Relaxed point defects in Pt7Ga (Fm-3m)

Each is one defect in a periodic cell, named by the atoms that it adds and removes. Nearby atoms may have rearranged, and its site needn't be the most stable one. Unless it was free, the lattice is the bulk crystal's, which may come from another functional.

One Ga vacancy (Ga5Pt42), relaxed in r2SCAN:
47
Lattice="7.8546 3.9273 -3.9273 3.9273 -7.8546 -3.9273 -7.8546 3.9273 -3.9273" pbc="T T T"
Pt 1.964 0 -9.818
Ga 0 -3.927 -7.854
Pt -1.964 -1.964 -7.855
Pt 5.891 -1.964 -7.855
Ga 0 3.927 -7.855
Pt 1.96 -1.964 -7.848
Pt -0.001 -0.002 -7.83
Ga 3.927 0.006 -7.849
Pt -1.963 1.961 -7.849
Pt 1.962 1.96 -7.847
Pt -1.96 -3.921 -5.891
Pt 1.964 -3.927 -5.891
Pt 5.888 -3.934 -5.89
Pt -3.922 -1.96 -5.891
Pt 3.922 -1.963 -5.888
Pt 7.855 -1.962 -5.889
Pt 0 -1.947 -5.874
Pt -1.949 -0.001 -5.875
Pt 1.947 -0.001 -5.873
Pt 5.893 0.007 -5.895
Pt -0.003 1.945 -5.872
Pt -3.927 1.964 -5.891
Pt 3.927 1.964 -5.891
Pt -1.963 3.922 -5.888
Pt 1.962 3.92 -5.887
Pt 0 5.889 -5.893
Pt 1.967 -5.89 -3.934
Pt 0.001 -3.902 -3.929
Ga 3.927 -3.928 -3.928
Pt -1.947 -1.946 -3.929
Pt 1.949 -1.948 -3.928
Pt -3.905 0 -3.927
Pt 3.905 0 -3.928
Pt -1.949 1.948 -3.927
Pt 1.947 1.946 -3.926
Pt -5.891 1.966 -3.933
Pt 5.893 1.967 -3.935
Pt -0.001 3.902 -3.926
Ga 3.927 3.922 -3.933
Pt 1.963 -3.922 -1.966
Pt 0.003 -1.945 -1.983
Pt -1.947 0.001 -1.981
Pt 1.949 0.001 -1.98
Pt 0 1.947 -1.981
Pt -3.922 1.963 -1.967
Pt 3.922 1.96 -1.964
Pt 0.001 0.002 -0.025
